Orthorhombic KLaYMnO5 from first principles

This crystal was built from KY2MnO5 (Immm; itself a constructed crystal) by replacing 50% of the Y by La in an ordered pattern.

The geometry is from r2SCAN (our DFT code, 500 eV cutoff) under symmetry constraints. Values from PBEsol (our DFT code) follow a separate relaxation.

Computing times, on virtual CPUs of a shared AMD EPYC server
Method | k-points | One run
r2SCAN (our DFT code) | 8×8×8 | 2.8 min on 1 CPU
r2SCAN (GPAW) | 8×8×8 | not given
PBEsol (our DFT code) | 8×8×8 | 2.3 min on 1 CPU
r2SCAN-L (VASP) | 8×8×8 | not given
r2SCAN+rVV10 (our DFT code) | 8×8×8 | 2 min on 1 CPU
HISS (our DFT code) | 8×8×8 | 74 s on 16 CPUs
HSE06 (our DFT code) | 8×8×8 | 80 s on 16 CPUs
One run is the wall time to compute the 9-atom cell from scratch, at fixed geometry with those k-points, plus any analysis of its bands, orbitals and charges, which differs between methods.

A machine-learned potential finds that this structure, once disturbed, distorts and gains at least 15 meV per atom. r2SCAN often misses the gap of magnetic compounds like this one. The formation energy's elemental references include antiferromagnetic fcc Mn. The density of states is a broadened average over interpolated bands, and can be 20% or more from the value at the Fermi level itself. Bulk KLaYMnO5 was computed with parallel spins. At its relaxed geometry under PBEsol, the lower of two antiparallel starts ends about 25 meV per magnetic atom higher, and no other order was tried. The k-mesh alone can make changes of about 3% in the density of states, so its trend here is hardly resolved.

The crystal is orthorhombic (Imm2). Its primitive cell in fractional coordinates:
a, b, c = 3.84, 6.007, 6.661 Å; α, β, γ = 116.8°, 106.75°, 90°
O 0.9941 0.4941 0.9882
O 0.6463 0.8803 0.2925
O 0.3558 0.1412 0.7117
O 0.6463 0.4122 0.2925
O 0.3558 0.5705 0.7117
K 0.0036 0.0036 0.0072
Mn 0.4964 0.4964 0.9928
La 0.2135 0.7135 0.4269
Y 0.7882 0.2882 0.5765

At 0 K, the machine-learned potential SevenNet-0 finds it unstable against strain.

Property | Method and value
Formation energy (eV/atom) | r2SCAN gives −2.937, PBEsol gives −2.687
Spin moment per atom (μB) | r2SCAN gives 0.44, PBEsol gives 0.44
Volume per atom (Å³) | r2SCAN gives 14.42, PBEsol gives 14.11
Density of states within 0.4 eV of E_F (states/eV per atom) | r2SCAN gives 0.17, PBEsol gives 0.19

It has no band gap in r2SCAN, and the states at the Fermi level are mainly Mn d and O p. PBEsol+DMFT in the program w2dynamics has no result, as its self-consistent loop didn't settle.